Relaxed structures: Ag(111) on HfO2(001) (tetragonal zirconia structure)

The metal film is strained to fit the substrate, and the learned potential PET-MAD placed it. DFT then relaxed the substrate's upper half and the film's two nearest planes, with the rest of the film rigid.

The substrate's slab alone (20 Hf and 40 O atoms), relaxed in r2SCAN+rVV10:
60
Lattice="3.5686 3.5686 0 -7.1372 10.7058 0 0 0 30.3512" pbc="T T F"
O -1.844 3.571 5.5
O 1.724 3.571 5.5
O -1.844 7.14 5.5
O -5.413 10.708 5.5
O -1.844 10.708 5.5
Hf -0.063 3.571 6.439
Hf 3.506 3.571 6.439
Hf -3.631 7.139 6.439
Hf -0.063 7.139 6.439
Hf -3.631 10.708 6.439
O -0.059 1.786 7.373
O -0.059 5.355 7.373
O -3.628 8.924 7.373
O -0.059 8.924 7.373
O -3.628 12.492 7.373
O -1.828 3.57 8.092
O 1.741 3.57 8.092
O -1.828 7.139 8.092
O -5.396 10.707 8.092
O -1.828 10.707 8.092
Hf -1.78 5.355 9.068
Hf 1.788 5.355 9.068
Hf -5.349 8.923 9.068
Hf -1.78 8.923 9.068
Hf -5.349 12.492 9.068
O 0 1.784 10.091
O -3.569 5.353 10.091
O 0 5.353 10.091
O -3.569 8.921 10.091
O -3.569 12.49 10.091
O -1.776 3.567 10.717
O 1.793 3.569 10.717
O -1.775 7.138 10.717
O -5.345 10.704 10.717
O -1.776 10.706 10.717
Hf -0.006 3.568 11.701
Hf 3.563 3.568 11.701
Hf -3.573 7.139 11.7
Hf -0.005 7.138 11.703
Hf -3.575 10.705 11.7
O 0.122 1.785 12.66
O -3.444 5.356 12.659
O 0.095 5.351 12.667
O -3.46 8.922 12.662
O -3.467 12.488 12.662
O -1.594 3.562 13.425
O 1.981 3.573 13.425
O -1.585 7.145 13.426
O -5.161 10.702 13.428
O -1.589 10.706 13.426
Hf -1.502 5.354 14.337
Hf -5.075 12.49 14.342
Hf 2.062 5.353 14.353
Hf -5.073 8.921 14.35
Hf -1.505 8.925 14.352
O 0.26 1.785 15.28
O -3.304 5.356 15.276
O 0.26 5.352 15.281
O -3.307 8.924 15.284
O -3.309 12.489 15.277

The substrate's slab alone (20 Hf and 40 O atoms), relaxed in r2SCAN+rVV10:
60
Lattice="3.5686 3.5686 0 -7.1372 10.7058 0 0 0 30.3512" pbc="T T F"
O -1.844 3.571 5.5
O 1.724 3.571 5.5
O -1.844 7.14 5.5
O -5.413 10.708 5.5
O -1.844 10.708 5.5
Hf -0.063 3.571 6.439
Hf 3.506 3.571 6.439
Hf -3.631 7.139 6.439
Hf -0.063 7.139 6.439
Hf -3.631 10.708 6.439
O -0.059 1.786 7.373
O -0.059 5.355 7.373
O -3.628 8.924 7.373
O -0.059 8.924 7.373
O -3.628 12.492 7.373
O -1.828 3.57 8.092
O 1.741 3.57 8.092
O -1.828 7.139 8.092
O -5.396 10.707 8.092
O -1.828 10.707 8.092
Hf -1.78 5.355 9.068
Hf 1.788 5.355 9.068
Hf -5.349 8.923 9.068
Hf -1.78 8.923 9.068
Hf -5.349 12.492 9.068
O 0 1.784 10.091
O -3.569 5.353 10.091
O 0 5.353 10.091
O -3.569 8.921 10.091
O -3.569 12.49 10.091
O -1.785 3.568 10.707
O 1.784 3.568 10.707
O -1.785 7.137 10.707
O -5.354 10.705 10.707
O -1.785 10.705 10.707
Hf 0.002 3.564 11.695
Hf -3.566 7.133 11.695
Hf 0.002 7.133 11.695
Hf -3.566 10.701 11.695
Hf -3.566 14.27 11.695
O -0.025 1.78 12.659
O -0.025 5.348 12.659
O -3.594 8.917 12.659
O -0.025 8.917 12.659
O -3.594 12.486 12.659
O -1.825 3.564 13.403
O 1.744 3.564 13.403
O -1.825 7.132 13.403
O -5.393 10.701 13.403
O -1.825 10.701 13.403
Hf 1.733 1.78 14.329
Hf -1.835 5.348 14.329
Hf 1.733 5.348 14.329
Hf -5.404 8.917 14.329
Hf -1.835 8.917 14.329
O -0.048 1.78 15.264
O -0.048 5.348 15.264
O -3.616 8.917 15.264
O -0.048 8.917 15.264
O -3.616 12.485 15.264

The strained film alone (36 Ag atoms), relaxed in r2SCAN+rVV10:
36
Lattice="3.5686 3.5686 0 -7.1372 10.7058 0 0 0 30.3512" pbc="T T F"
Ag 0.455 2.709 17.291
Ag 3.23 3.502 17.291
Ag -1.528 4.691 17.291
Ag 1.247 5.484 17.291
Ag -3.511 6.674 17.29
Ag -0.735 7.467 17.29
Ag -5.493 8.656 17.291
Ag -2.718 9.449 17.291
Ag -4.7 11.432 17.291
Ag 0.819 1.091 19.658
Ag -1.164 3.073 19.658
Ag 1.612 3.866 19.658
Ag -3.146 5.056 19.658
Ag -0.371 5.849 19.658
Ag -2.353 7.832 19.658
Ag -4.336 9.814 19.658
Ag -1.56 10.607 19.658
Ag -3.543 12.59 19.658
Ag -0.786 1.432 22.01
Ag 1.99 2.225 22.01
Ag 0.007 4.207 22.01
Ag -1.975 6.19 22.01
Ag 0.8 6.983 22.01
Ag -3.958 8.172 22.01
Ag -1.182 8.965 22.01
Ag -5.941 10.155 22.01
Ag -3.165 10.948 22.01
Ag 0.404 2.621 24.363
Ag 3.179 3.414 24.363
Ag -1.579 4.604 24.363
Ag 1.197 5.397 24.363
Ag -3.562 6.586 24.363
Ag -0.786 7.379 24.363
Ag -5.544 8.569 24.363
Ag -2.768 9.362 24.363
Ag -4.751 11.344 24.363
